Relaxed point defects in ScMgNaGe2Se6 (P312)

Each is one defect in a periodic cell, named by the atoms that it adds and removes. Nearby atoms may have rearranged, and its site needn't be the most stable one. Unless it was free, the lattice is the bulk crystal's, which may come from another functional.

Se in place of one Na atom (Ge10Mg5Na4Sc5Se31, charge -3), loosely relaxed in r2SCAN+rVV10:
55
Lattice="-3.305 -5.7244 7.3672 -9.915 5.7244 0 0 -11.4488 -7.3672" pbc="T T T"
Se -8.265 -5.823 -6.695
Se -1.205 -9.342 -5.403
Se -4.395 -7.752 -5.266
Ge -10.089 -5.74 -5.202
Ge -3.359 -5.678 -4.768
Se -7.079 -5.658 -4.667
Sc -9.908 -1.882 -3.666
Mg -9.937 -9.51 -3.626
Mg -3.244 -9.522 -3.602
Mg -6.495 -3.44 -3.618
Sc -6.502 -7.807 -3.416
Ge -9.75 -5.758 -2.799
Ge -6.644 -11.477 -2.405
Ge -3.295 -5.679 -2.394
Se -12.171 -9.477 -2.201
Se -2.155 -11.468 -2.12
Se -8.825 -3.706 -2.011
Se -8.865 -0.01 -1.953
Se -5.416 -13.401 -1.862
Se -8.788 -7.715 -1.928
Se -2.091 -7.652 -1.867
Se -2.186 -3.669 -1.885
Se -5.337 -1.839 -1.903
Se -8.916 -11.441 -1.837
Se -5.592 -5.743 -1.82
Se -5.424 -9.545 -1.739
Na -3.178 -9.723 0.033
Na -6.633 -3.68 -0.007
Na -9.743 2.094 -0.034
Ge -3.276 -5.683 1.486
Se -1.37 -2.005 1.847
Se -7.708 -9.404 1.929
Se -4.519 -7.91 1.946
Se -11.108 -7.656 1.944
Se -7.621 -5.756 1.868
Se -10.971 -3.683 1.911
Se -4.354 -11.521 2.027
Se -4.603 -3.499 2.004
Se -7.757 -1.908 1.984
Se -10.647 0.068 1.99
Se -4.339 0.102 2.012
Se -7.674 2.116 2.055
Ge -9.896 -5.698 2.461
Ge -6.61 0.058 2.587
Mg -3.298 -9.527 3.646
Sc -6.492 -7.619 3.576
Mg -6.611 -3.788 3.678
Sc -3.365 -1.923 3.65
Sc -9.921 -1.771 3.653
Ge -3.307 -5.64 4.058
Ge -9.874 -5.648 4.83
Se -12.111 -1.883 5.101
Se -5.505 -5.727 5.156
Se -8.791 -3.647 5.398
Na -6.601 -3.887 7.307

Se in place of one Na atom (Ge10Mg5Na4Sc5Se31, charge +2, atomic moments summing to 0.7 μB), relaxed in r2SCAN+rVV10:
55
Lattice="-3.305 -5.7244 7.3672 -9.915 5.7244 0 0 -11.4488 -7.3672" pbc="T T T"
Se -4.467 -7.759 -5.456
Se -1.112 -9.47 -5.369
Se -7.644 -5.761 -5.423
Ge -9.918 -5.771 -4.89
Ge -3.241 -5.84 -4.886
Sc -6.536 -7.613 -3.775
Mg -6.724 -3.812 -3.677
Sc -9.9 -1.885 -3.725
Mg -3.324 -9.552 -3.647
Ge -3.322 -5.699 -2.504
Ge -10.073 -5.59 -2.487
Ge -6.523 -11.427 -2.359
Se -8.811 -7.648 -2.165
Se -2.105 -7.646 -1.982
Se -5.626 -5.767 -1.984
Se -2.22 -3.697 -1.967
Se -5.432 -1.958 -1.983
Se -8.912 -0.036 -1.969
Se -5.411 -13.441 -1.868
Se -2.388 -11.491 -1.887
Se -12.063 -9.444 -1.947
Se -5.512 -9.357 -1.916
Se -8.877 -3.674 -1.896
Se -8.759 -11.423 -1.38
Se -8.892 -9.325 -0.299
Na -3.342 -9.431 -0.024
Na -6.588 -3.798 -0.003
Na -3.317 1.781 0.023
Na -9.917 1.923 -0.029
Se -4.298 -11.522 1.868
Se -11.099 -7.731 1.904
Se -7.624 -5.81 1.905
Se -11.069 -3.805 1.86
Se -4.399 -3.714 1.939
Se -1.296 -1.912 1.885
Se -10.921 -0.083 1.939
Se -4.505 -7.7 1.965
Se -7.817 -1.974 1.995
Se -7.8 2 2.038
Se -7.728 -9.538 2.075
Se -4.425 -0.053 2.055
Ge -9.914 -5.791 2.486
Ge -3.316 -5.734 2.5
Ge -6.714 -0.001 2.631
Sc -10.043 -2.096 3.509
Mg -10.128 1.948 3.533
Mg -3.33 -9.55 3.68
Sc -6.582 -7.547 3.718
Mg -6.6 -3.83 3.668
Sc -3.364 -1.935 3.718
Ge -9.929 -5.71 4.848
Ge -3.26 -5.712 4.856
Se -5.561 -5.757 5.418
Se -8.787 -3.686 5.361
Se -11.976 -1.957 5.393

Se in place of one Mg atom (Ge10Mg4Na5Sc5Se31, charge +2), relaxed in r2SCAN+rVV10:
55
Lattice="-3.305 -5.7244 7.3672 -9.915 5.7244 0 0 -11.4488 -7.3672" pbc="T T T"
Se -1.1 -9.417 -5.425
Se -4.518 -7.694 -5.437
Se -7.594 -5.746 -5.375
Ge -3.329 -5.763 -4.868
Ge -9.942 -5.704 -4.86
Sc -3.299 -13.356 -3.683
Mg -3.317 -9.564 -3.699
Sc -6.62 -7.73 -3.68
Se -6.615 -3.811 -3.688
Sc -9.995 -1.859 -3.686
Ge -6.608 -11.463 -2.504
Ge -9.909 -5.756 -2.502
Ge -3.286 -5.68 -2.507
Se -8.897 -11.524 -1.95
Se -12.115 -9.437 -1.954
Se -5.636 -5.737 -1.993
Se -8.782 -3.691 -1.986
Se -5.434 -2.004 -1.994
Se -8.919 -0.055 -1.951
Se -5.396 -13.402 -1.941
Se -2.273 -11.478 -1.932
Se -5.5 -9.44 -1.934
Se -8.704 -7.685 -1.927
Se -2.153 -7.676 -1.946
Se -2.208 -3.688 -1.93
Na -9.918 -9.566 -0.058
Na -6.598 -15.259 -0.011
Na -3.303 -9.533 -0.006
Na -9.911 1.898 0.004
Na -6.606 -3.803 0.054
Se -4.338 -11.467 1.933
Se -4.483 -7.696 1.942
Se -7.607 -5.796 1.926
Se -11.015 -3.743 1.918
Se -4.381 -3.703 1.936
Se -7.799 -1.958 1.948
Se -1.16 -1.953 1.936
Se -10.924 -0.078 1.929
Se -4.306 -0.054 1.937
Se -7.728 2.004 1.95
Se -7.759 -9.423 1.985
Se -11.102 -7.728 1.988
Ge -9.879 -5.716 2.5
Ge -3.293 -5.715 2.497
Ge -6.595 -0.007 2.501
Mg -3.287 -9.516 3.694
Sc -6.526 -7.577 3.683
Mg -6.588 -3.792 3.671
Sc -9.912 -1.913 3.676
Mg -9.924 1.878 3.685
Ge -9.943 -5.709 4.858
Ge -3.288 -5.73 4.86
Se -5.598 -5.753 5.41
Se -8.8 -3.739 5.423
Se -12.02 -1.966 5.422

Se in place of one Mg atom (Ge10Mg4Na5Sc5Se31, charge -2), relaxed in r2SCAN+rVV10:
55
Lattice="-3.305 -5.7244 7.3672 -9.915 5.7244 0 0 -11.4488 -7.3672" pbc="T T T"
Se -7.725 -6.132 -5.728
Se -1.132 -9.464 -5.424
Se -4.456 -7.665 -5.437
Ge -3.278 -5.671 -4.866
Ge -9.822 -5.672 -4.828
Sc -3.292 -13.385 -3.661
Mg -9.866 -9.527 -3.688
Mg -3.29 -9.536 -3.689
Sc -6.589 -7.567 -3.732
Sc -9.858 -1.929 -3.68
Se -7.766 -3.242 -3.549
Ge -6.589 -11.495 -2.532
Ge -3.341 -5.767 -2.504
Ge -9.91 -5.759 -2.429
Se -5.439 -13.482 -1.962
Se -8.887 -11.498 -1.981
Se -2.324 -11.529 -1.978
Se -5.51 -9.476 -1.997
Se -8.7 -7.734 -1.96
Se -2.103 -7.708 -1.967
Se -12.037 -9.442 -1.921
Se -2.217 -3.748 -1.934
Se -8.888 0.006 -1.931
Se -5.56 -5.979 -1.836
Se -5.154 -1.674 -1.654
Se -9.055 -3.803 -1.43
Na -6.42 -3.825 -0.169
Na -3.329 -9.536 0.003
Na -3.377 1.836 -0.032
Na -9.9 2.047 0.008
Na -9.829 -9.64 0.179
Se -11.179 -7.449 1.488
Se -7.521 -9.374 1.843
Se -7.586 -5.784 1.946
Se -7.752 -2.021 1.891
Se -10.869 0.003 1.918
Se -7.648 1.966 1.92
Se -4.283 -11.496 1.968
Se -4.464 -7.667 1.982
Se -10.997 -3.691 1.966
Se -4.384 -3.728 1.953
Se -4.284 -0.068 1.98
Se -1.182 -1.937 2.069
Ge -9.905 -5.754 2.445
Ge -3.246 -5.724 2.501
Ge -6.593 -0.059 2.476
Sc -9.881 -1.899 3.628
Mg -3.299 -9.555 3.681
Sc -6.658 -7.671 3.716
Mg -6.597 -3.867 3.652
Ge -9.901 -5.792 4.841
Ge -3.237 -5.702 4.859
Se -8.811 -3.706 5.289
Se -5.517 -5.8 5.416
Se -11.996 -1.975 5.357

Se in place of one Mg atom (Ge10Mg4Na5Sc5Se31, charge -4), loosely relaxed in r2SCAN+rVV10:
55
Lattice="-3.305 -5.7244 7.3672 -9.915 5.7244 0 0 -11.4488 -7.3672" pbc="T T T"
Se -7.503 -6.134 -6.052
Ge -10.07 -5.736 -6.031
Se -1.191 -9.193 -5.336
Se -4.423 -7.662 -5.33
Ge -3.386 -5.615 -4.72
Se -6.884 -5.046 -4.057
Sc -3.252 -13.326 -3.713
Mg -3.243 -9.492 -3.655
Mg -9.86 -9.51 -3.629
Sc -6.603 -7.518 -3.648
Sc -9.878 -1.942 -3.616
Ge -9.692 -5.608 -3.251
Ge -6.529 -11.448 -2.523
Ge -6.604 -0.016 -2.459
Se -2.164 -11.474 -2.286
Ge -3.436 -5.724 -2.323
Se -8.78 -7.642 -2.118
Se -5.414 -13.449 -1.963
Se -8.832 -11.45 -1.934
Se -5.433 -9.47 -1.931
Se -2.072 -7.596 -1.864
Se -8.887 0.006 -1.862
Se -12.076 -9.382 -1.836
Se -9.156 -3.694 -1.832
Se -2.285 -3.675 -1.847
Se -5.333 -1.841 -1.781
Se -5.496 -6.121 -1.351
Na -6.776 -3.816 -0.211
Na -3.141 -9.774 -0.041
Na -6.591 -15.169 0.055
Na -9.784 -9.342 0.116
Na -9.984 1.863 0.074
Se -7.409 -9.302 1.742
Se -11.288 -7.462 1.747
Se -4.31 -0.058 1.88
Se -7.686 1.974 1.934
Se -7.67 -5.745 1.999
Se -4.51 -3.765 2.013
Se -7.819 -1.985 1.992
Se -4.45 -7.666 2.118
Se -11.042 -3.646 2.099
Se -1.253 -2.19 2.052
Se -10.945 -0.049 2.082
Se -4.358 -11.382 2.192
Ge -9.984 -5.735 2.534
Ge -6.586 -0.019 2.48
Ge -3.326 -5.689 2.683
Sc -6.69 -7.659 3.715
Mg -6.626 -3.823 3.711
Mg -3.355 -9.517 3.817
Sc -9.91 -1.865 3.775
Ge -3.315 -5.645 5.06
Se -8.81 -3.687 5.428
Se -5.645 -5.758 5.474
Se -12.043 -1.935 5.526

Se in place of one Mg atom (Ge10Mg4Na5Sc5Se31, charge +1, atomic moments summing to 0.7 μB), relaxed in r2SCAN+rVV10:
55
Lattice="-3.305 -5.7244 7.3672 -9.915 5.7244 0 0 -11.4488 -7.3672" pbc="T T T"
Se -1.082 -9.449 -5.477
Se -4.528 -7.707 -5.37
Se -7.574 -5.763 -5.322
Ge -9.924 -5.719 -4.857
Ge -3.371 -5.749 -4.786
Sc -9.912 -1.851 -3.831
Sc -3.295 -13.363 -3.675
Mg -3.287 -9.549 -3.683
Se -6.65 -3.825 -3.668
Mg -9.902 -9.555 -3.649
Sc -6.567 -7.685 -3.552
Ge -6.602 -11.489 -2.481
Ge -9.91 -5.741 -2.499
Ge -3.272 -5.753 -2.418
Se -5.413 -13.453 -1.956
Se -2.02 -7.719 -2.009
Se -8.781 -3.675 -2.021
Se -5.46 -2 -2.036
Se -8.92 -0.055 -2.024
Se -8.895 -11.516 -1.916
Se -2.281 -11.478 -1.942
Se -5.495 -9.498 -1.877
Se -12.115 -9.448 -1.945
Se -8.715 -7.667 -1.885
Se -2.204 -3.706 -1.934
Se -5.468 -6.033 -1.641
Na -9.953 -9.534 0.015
Na -3.254 -9.502 -0.001
Na -6.576 -3.822 -0.007
Na -9.874 1.893 -0.002
Na -3.342 1.908 -0.007
Se -11.292 -7.434 1.601
Se -4.418 -11.452 1.907
Se -4.49 -7.686 1.946
Se -7.623 -5.786 1.898
Se -4.385 -3.695 1.935
Se -11.006 -3.629 1.932
Se -7.794 -1.941 1.934
Se -7.802 -9.436 2.028
Se -1.149 -1.972 1.957
Se -10.918 -0.031 1.955
Se -4.299 -0.046 1.967
Se -7.706 2.031 2.024
Ge -9.936 -5.686 2.371
Ge -3.298 -5.708 2.497
Ge -6.593 0.001 2.524
Mg -6.606 -3.813 3.64
Mg -3.304 -9.515 3.674
Sc -6.565 -7.603 3.672
Sc -9.901 -1.884 3.688
Ge -9.956 -5.728 4.739
Ge -3.302 -5.734 4.859
Se -5.612 -5.766 5.398
Se -8.809 -3.766 5.363
Se -12.024 -1.962 5.418

Se in place of one Mg atom (Ge10Mg4Na5Sc5Se31, charge -1, atomic moments summing to 0.6 μB), relaxed in r2SCAN+rVV10:
55
Lattice="-3.305 -5.7244 7.3672 -9.915 5.7244 0 0 -11.4488 -7.3672" pbc="T T T"
Se -7.697 -5.929 -5.495
Se -1.122 -9.47 -5.432
Se -4.478 -7.672 -5.402
Ge -3.278 -5.687 -4.862
Ge -9.929 -5.719 -4.803
Mg -9.885 -9.539 -3.657
Mg -3.297 -9.528 -3.678
Se -7.68 -3.329 -3.661
Sc -9.847 -1.957 -3.716
Sc -6.552 -7.591 -3.615
Ge -6.601 -11.484 -2.517
Ge -3.305 -5.764 -2.498
Ge -9.949 -5.791 -2.414
Se -5.448 -13.469 -1.965
Se -8.896 -11.507 -1.963
Se -2.062 -7.713 -1.981
Se -2.192 -3.736 -1.957
Se -8.861 -0.049 -1.981
Se -2.346 -11.539 -1.943
Se -12.083 -9.453 -1.912
Se -5.504 -9.484 -1.942
Se -8.717 -7.736 -1.925
Se -5.515 -5.962 -1.79
Se -5.252 -1.767 -1.795
Se -9.012 -3.819 -1.506
Na -6.437 -3.83 -0.12
Na -3.307 -9.532 0.004
Na -3.365 1.86 -0.019
Na -9.889 1.963 -0.006
Na -9.821 -9.625 0.107
Se -11.136 -7.427 1.497
Se -7.535 -9.404 1.82
Se -7.557 -5.759 1.911
Se -10.986 -3.66 1.933
Se -7.764 -1.965 1.886
Se -10.884 -0.002 1.937
Se -4.284 -11.527 1.955
Se -4.456 -7.676 1.956
Se -4.379 -3.717 1.95
Se -1.192 -1.978 2.032
Se -4.291 -0.054 1.984
Se -7.678 2.028 1.976
Ge -9.863 -5.693 2.408
Ge -3.262 -5.725 2.504
Ge -6.597 -0.011 2.487
Mg -6.593 -3.849 3.638
Sc -9.886 -1.887 3.633
Mg -3.297 -9.567 3.667
Sc -6.635 -7.686 3.655
Sc -3.313 -1.942 3.715
Ge -9.881 -5.741 4.796
Ge -3.272 -5.724 4.865
Se -8.794 -3.695 5.308
Se -5.563 -5.803 5.393
Se -12.001 -1.977 5.38

Se in place of one Mg atom (Ge10Mg4Na5Sc5Se31, charge -3, atomic moments summing to 0.6 μB), loosely relaxed in r2SCAN+rVV10:
55
Lattice="-3.305 -5.7244 7.3672 -9.915 5.7244 0 0 -11.4488 -7.3672" pbc="T T T"
Se -7.602 -5.99 -5.934
Se -1.186 -9.248 -5.398
Se -4.445 -7.682 -5.392
Ge -9.97 -5.714 -5.317
Ge -3.399 -5.633 -4.785
Se -6.68 -5.096 -3.855
Mg -3.267 -9.49 -3.673
Sc -6.583 -7.559 -3.658
Sc -9.871 -1.945 -3.654
Mg -9.905 -9.517 -3.638
Ge -9.806 -5.651 -2.844
Ge -6.565 -11.447 -2.513
Ge -3.403 -5.713 -2.388
Se -2.234 -11.493 -2.18
Se -5.423 -13.441 -1.974
Se -8.785 -7.659 -2.038
Se -8.865 -11.447 -1.928
Se -5.444 -9.469 -1.941
Se -12.097 -9.41 -1.875
Se -2.085 -7.611 -1.918
Se -2.251 -3.678 -1.912
Se -8.882 -0.032 -1.894
Se -5.305 -1.835 -1.824
Se -9.159 -3.683 -1.741
Se -5.468 -6.056 -1.383
Na -6.716 -3.765 -0.194
Na -6.616 -15.233 -0.002
Na -3.216 -9.661 0
Na -9.944 1.896 0.021
Na -9.817 -9.354 0.135
Se -7.377 -9.314 1.662
Se -11.266 -7.498 1.773
Se -4.318 -0.041 1.913
Se -4.458 -7.667 2.021
Se -7.664 -5.742 1.951
Se -4.493 -3.747 1.958
Se -1.264 -2.137 2.01
Se -7.809 -1.969 1.973
Se -10.917 -0.026 2.014
Se -7.717 1.999 1.95
Se -4.359 -11.436 2.141
Se -11.044 -3.651 2.06
Ge -9.973 -5.73 2.507
Ge -6.606 0.003 2.49
Ge -3.307 -5.699 2.555
Sc -3.291 -1.914 3.64
Sc -6.685 -7.661 3.658
Mg -6.623 -3.829 3.682
Sc -9.914 -1.87 3.738
Mg -3.346 -9.536 3.755
Ge -9.899 -5.746 4.877
Ge -3.304 -5.665 4.919
Se -5.607 -5.771 5.424
Se -8.812 -3.688 5.396
Se -12.048 -1.934 5.46

Se in place of one Sc atom (Ge10Mg5Na5Sc4Se31, charge -1), relaxed in r2SCAN+rVV10:
55
Lattice="-3.305 -5.7244 7.3672 -9.915 5.7244 0 0 -11.4488 -7.3672" pbc="T T T"
Se -4.531 -7.657 -5.496
Se -1.109 -9.389 -5.413
Se -7.643 -5.709 -5.34
Ge -9.903 -5.633 -4.688
Se -9.922 -1.955 -3.772
Mg -3.306 -9.529 -3.727
Sc -6.606 -7.632 -3.738
Sc -3.258 -13.313 -3.575
Mg -6.734 -3.815 -3.483
Ge -3.21 -5.778 -2.723
Ge -6.599 -11.449 -2.51
Ge -9.827 -5.704 -2.304
Se -2.016 -7.727 -2.097
Se -2.156 -3.764 -2.063
Se -8.899 -11.529 -1.962
Se -5.483 -9.426 -2.031
Se -8.726 -7.797 -2.006
Se -5.464 -5.852 -2.011
Se -8.982 -0.065 -2.038
Se -5.44 -13.422 -1.933
Se -2.264 -11.478 -1.875
Se -12.102 -9.461 -1.904
Se -5.445 -1.947 -1.884
Se -8.595 -4.009 -1.408
Na -3.25 -9.271 -0.115
Na -9.895 -9.579 0.006
Na -3.364 1.907 -0.005
Na -9.983 1.965 -0.012
Na -6.293 -4.023 0.093
Se -4.52 -11.198 1.366
Se -4.521 -7.623 1.919
Se -11.024 -3.726 1.917
Se -7.776 -1.993 1.939
Se -7.725 1.981 1.909
Se -11.105 -7.724 1.968
Se -7.618 -5.77 2.027
Se -4.35 -3.655 2.045
Se -4.298 -0.055 1.98
Se -10.934 -0.03 1.959
Se -7.89 -9.389 2.068
Se -1.165 -1.877 2.051
Ge -6.599 -11.376 2.274
Ge -9.937 -5.743 2.497
Ge -3.312 -5.708 2.547
Ge -6.613 -0.019 2.495
Mg -3.381 -9.683 3.455
Sc -6.647 -7.648 3.702
Mg -6.617 -3.813 3.715
Sc -9.922 -1.926 3.662
Mg -9.913 1.901 3.685
Ge -9.978 -5.754 4.86
Ge -3.304 -5.742 4.904
Se -5.605 -5.783 5.448
Se -8.865 -3.736 5.411
Se -12.042 -1.999 5.377

Se in place of one Sc atom (Ge10Mg5Na5Sc4Se31, charge -3), loosely relaxed in r2SCAN+rVV10:
55
Lattice="-3.305 -5.7244 7.3672 -9.915 5.7244 0 0 -11.4488 -7.3672" pbc="T T T"
Se -1.272 -9.77 -5.914
Se -7.643 -5.813 -5.483
Se -4.603 -7.948 -5.395
Ge -9.956 -5.708 -4.968
Se -9.717 -1.746 -3.952
Mg -3.136 -9.535 -3.869
Sc -6.569 -7.651 -3.724
Sc -3.336 -13.346 -3.587
Mg -9.916 -9.541 -3.592
Mg -6.617 -3.846 -3.649
Ge -3.238 -5.784 -3.241
Ge -9.858 -5.64 -2.584
Ge -6.592 -11.417 -2.407
Se -2.03 -7.657 -2.318
Ge -6.697 0.016 -2.313
Se -5.453 -5.797 -2.185
Se -2.243 -3.826 -2.156
Se -2.254 -11.434 -2.001
Se -8.741 -7.649 -1.983
Se -5.446 -13.419 -1.86
Se -8.911 -11.478 -1.876
Se -12.144 -9.439 -1.881
Se -5.468 -9.432 -1.889
Se -8.717 -3.717 -1.924
Se -5.418 -1.924 -1.836
Se -8.765 0.243 -1.394
Na -3.057 -9.335 -0.099
Na -9.873 -9.537 -0.006
Na -6.53 -3.959 -0.028
Na -3.586 1.705 -0.026
Na -10.175 2.101 0.06
Ge -6.6 -11.474 1.582
Se -10.999 -7.701 1.914
Se -4.487 -7.715 1.944
Se -3.987 -11.437 2.015
Se -7.9 -9.243 2.038
Se -4.429 -3.724 2.021
Se -7.818 -1.975 2.021
Se -4.392 -0.151 2.005
Se -10.958 -0.05 2.004
Se -7.828 1.959 2.037
Se -7.646 -5.667 2.076
Se -10.984 -3.686 2.071
Se -1.216 -2.051 2.13
Ge -3.342 -5.761 2.549
Ge -6.672 -0.009 2.593
Ge -9.935 -5.727 2.661
Sc -6.663 -7.687 3.663
Mg -6.621 -3.803 3.736
Sc -9.93 -1.882 3.747
Mg -3.236 -9.653 3.869
Ge -3.343 -5.714 4.912
Se -5.639 -5.798 5.405
Se -8.788 -3.672 5.375
Se -12.058 -1.928 5.497

Se in place of one Sc atom (Ge10Mg5Na5Sc4Se31, charge -2, atomic moments summing to 0.7 μB), loosely relaxed in r2SCAN+rVV10:
55
Lattice="-3.305 -5.7244 7.3672 -9.915 5.7244 0 0 -11.4488 -7.3672" pbc="T T T"
Se -1.194 -9.63 -5.706
Se -7.636 -5.802 -5.482
Se -4.597 -7.923 -5.4
Ge -9.928 -5.731 -4.927
Se -9.884 -1.741 -3.86
Mg -3.236 -9.565 -3.794
Sc -6.577 -7.65 -3.746
Sc -3.325 -13.357 -3.623
Mg -9.92 -9.544 -3.631
Mg -6.64 -3.838 -3.624
Ge -3.283 -5.731 -3.24
Ge -9.859 -5.683 -2.551
Ge -6.586 -11.42 -2.439
Ge -6.634 0.01 -2.351
Se -2.095 -7.636 -2.29
Se -5.475 -5.799 -2.174
Se -2.237 -3.815 -2.15
Se -2.256 -11.471 -1.989
Se -8.73 -7.689 -1.989
Se -5.431 -13.412 -1.888
Se -8.893 -11.475 -1.883
Se -12.131 -9.444 -1.913
Se -5.454 -9.434 -1.914
Se -8.755 -3.736 -1.899
Se -5.402 -1.93 -1.82
Se -8.824 0.111 -1.629
Na -3.057 -9.382 -0.08
Na -9.892 -9.504 -0.001
Na -6.538 -3.959 -0.025
Na -3.461 1.792 -0.012
Na -10.125 1.997 0.027
Ge -6.636 -11.446 1.586
Se -4.484 -7.725 1.947
Se -4.016 -11.455 2.044
Se -11.02 -7.703 1.984
Se -4.421 -3.737 2.005
Se -7.801 -1.982 2.022
Se -1.217 -2.022 2.047
Se -10.948 -0.06 2.008
Se -4.365 -0.135 1.975
Se -7.821 1.947 1.984
Se -7.917 -9.236 2.057
Se -7.625 -5.677 2.065
Se -10.966 -3.686 2.056
Ge -3.333 -5.765 2.546
Ge -9.912 -5.724 2.638
Ge -6.65 -0.007 2.56
Sc -6.66 -7.676 3.685
Mg -6.617 -3.805 3.747
Mg -3.256 -9.544 3.8
Sc -9.908 -1.886 3.753
Ge -3.338 -5.722 4.909
Se -5.625 -5.786 5.44
Se -8.802 -3.673 5.441
Se -12.043 -1.934 5.493

Se in place of one Ge atom (Ge9Mg5Na5Sc5Se31, charge +2), loosely relaxed in r2SCAN+rVV10:
55
Lattice="-3.305 -5.7244 7.3672 -9.915 5.7244 0 0 -11.4488 -7.3672" pbc="T T T"
Se -1.22 -8.646 -5.622
Se -4.757 -7.661 -5.469
Se -7.622 -5.945 -5.424
Se -9.955 -5.724 -5.116
Ge -3.484 -5.783 -4.892
Mg -3.452 -9.398 -3.694
Mg -6.523 -3.78 -3.682
Sc -6.642 -7.707 -3.56
Sc -9.83 -1.841 -3.546
Ge -9.951 -5.72 -2.641
Ge -6.605 -11.461 -2.474
Ge -3.28 -5.719 -2.529
Se -2.307 -11.396 -2.156
Se -8.783 -3.788 -2.063
Se -8.832 -7.652 -2
Se -2.125 -7.681 -1.953
Se -5.578 -5.755 -1.965
Se -2.149 -3.728 -1.995
Se -5.411 -13.427 -1.939
Se -8.889 -11.519 -1.886
Se -12.12 -9.412 -1.933
Se -5.386 -1.987 -1.924
Se -8.86 0 -1.909
Se -5.522 -9.456 -1.834
Na -9.971 -9.55 0.026
Na -3.211 -9.556 -0.002
Na -6.564 -3.83 0.039
Na -9.884 1.896 0.026
Na -3.371 1.898 -0.013
Se -4.536 -11.979 1.652
Se -7.697 -9.427 1.886
Se -4.302 -3.742 1.895
Se -4.435 -7.762 1.998
Se -11.077 -7.686 1.993
Se -7.588 -5.77 1.955
Se -11.043 -3.742 2.017
Se -1.184 -2.051 1.974
Se -7.749 -1.984 1.975
Se -10.88 -0.082 1.96
Se -4.288 -0.008 1.978
Se -7.745 1.985 2.017
Ge -3.252 -5.767 2.524
Ge -9.875 -5.734 2.539
Ge -6.595 -0.002 2.53
Sc -6.581 -7.622 3.681
Mg -6.606 -3.815 3.715
Sc -9.867 -1.906 3.701
Sc -3.365 -1.949 3.679
Mg -9.91 1.795 3.745
Mg -3.135 -9.338 3.887
Ge -9.852 -5.734 4.896
Ge -3.3 -5.699 4.89
Se -5.594 -5.776 5.425
Se -8.797 -3.706 5.444
Se -11.951 -1.87 5.536

Se in place of one Ge atom (Ge9Mg5Na5Sc5Se31, charge -2), relaxed in r2SCAN+rVV10:
55
Lattice="-3.305 -5.7244 7.3672 -9.915 5.7244 0 0 -11.4488 -7.3672" pbc="T T T"
Se -4.464 -7.627 -5.398
Se -1.237 -9.116 -5.267
Se -7.561 -5.692 -5.278
Se -0.982 -11.735 -5.198
Ge -3.284 -5.685 -4.811
Sc -3.092 -13.229 -3.875
Sc -6.661 -7.464 -3.81
Mg -6.601 -3.865 -3.727
Sc -9.932 -1.872 -3.701
Mg -3.3 -9.422 -3.635
Mg -9.794 -9.698 -3.538
Ge -10.03 -5.772 -2.917
Ge -6.489 -11.434 -2.545
Ge -3.297 -5.689 -2.439
Se -8.885 -3.833 -2.167
Se -5.299 -13.404 -2.053
Se -8.8 -7.628 -2.108
Se -2.296 -11.437 -1.963
Se -5.511 -9.382 -1.956
Se -8.789 -11.568 -1.921
Se -12.079 -9.425 -1.856
Se -5.583 -5.753 -1.884
Se -2.178 -3.675 -1.885
Se -5.442 -1.993 -1.926
Se -8.864 -0.057 -1.918
Se -2.078 -7.596 -1.823
Na -6.485 -15.079 0.017
Na -3.327 -9.484 0.004
Na -6.734 -3.839 -0.027
Na -9.764 1.796 -0.046
Na -9.887 -9.649 0.067
Se -11.089 -7.681 1.93
Se -10.945 -0.227 1.944
Se -4.284 0.017 1.865
Se -7.698 2.004 1.94
Se -4.285 -11.341 2.022
Se -7.649 -9.373 1.997
Se -4.496 -7.657 2.03
Se -7.605 -5.759 2.004
Se -10.995 -3.725 1.977
Se -4.498 -3.735 1.954
Se -1.168 -2.719 2.032
Se -7.791 -1.947 1.962
Ge -9.913 -5.75 2.511
Ge -3.311 -5.686 2.541
Ge -6.56 0.026 2.457
Mg -3.297 -9.49 3.738
Mg -6.568 -3.791 3.707
Sc -9.891 -1.938 3.709
Sc -6.594 -7.61 3.756
Ge -9.89 -5.735 4.873
Ge -3.269 -5.659 4.911
Se -8.774 -3.734 5.444
Se -12.009 -1.937 5.433
Se -5.575 -5.74 5.476

Se in place of one Ge atom (Ge9Mg5Na5Sc5Se31, charge -4), loosely relaxed in r2SCAN+rVV10:
55
Lattice="-3.305 -5.7244 7.3672 -9.915 5.7244 0 0 -11.4488 -7.3672" pbc="T T T"
Se -4.467 -7.636 -5.323
Se -1.004 -11.766 -5.186
Se -1.25 -9.108 -5.213
Se -7.591 -5.73 -5.208
Ge -3.323 -5.668 -4.747
Sc -3.092 -13.292 -3.858
Sc -6.666 -7.482 -3.732
Mg -6.617 -3.867 -3.699
Sc -9.952 -1.869 -3.659
Mg -3.313 -9.428 -3.577
Mg -9.826 -9.739 -3.512
Ge -10.044 -5.769 -2.905
Ge -6.506 -11.444 -2.433
Ge -3.302 -5.661 -2.367
Se -12.116 -9.492 -2.054
Se -8.839 -7.637 -2.075
Se -8.886 -3.834 -2.137
Se -5.444 -2.016 -1.955
Se -5.284 -13.365 -1.895
Se -2.297 -11.424 -1.933
Se -5.524 -9.371 -1.889
Se -8.835 -0.055 -1.925
Se -8.792 -11.562 -1.797
Se -2.094 -7.596 -1.781
Se -5.598 -5.741 -1.822
Se -2.178 -3.668 -1.824
Na -9.641 1.838 -0.053
Na -6.446 -15.192 0.024
Na -6.658 -3.748 0.042
Na -10.09 -9.689 0.064
Na -3.358 -9.515 0.062
Ge -3.28 -5.648 1.59
Se -7.612 -5.764 1.942
Se -7.755 -9.417 2.013
Se -11.12 -7.67 1.962
Se -10.987 -3.717 1.962
Se -1.143 -2.724 1.987
Se -4.28 0.089 1.981
Se -7.654 2.012 2.019
Se -4.317 -11.368 2.08
Se -4.555 -7.829 2.088
Se -4.614 -3.518 2.101
Se -7.729 -1.98 2.063
Se -10.632 -0.172 2.073
Ge -9.899 -5.733 2.489
Ge -6.557 0.009 2.562
Sc -6.542 -7.594 3.702
Sc -9.896 -1.914 3.749
Mg -3.29 -9.477 3.75
Mg -6.561 -3.776 3.783
Ge -3.261 -5.657 4.205
Ge -9.855 -5.739 4.857
Se -5.503 -5.731 5.27
Se -12.057 -1.884 5.272
Se -8.745 -3.764 5.491
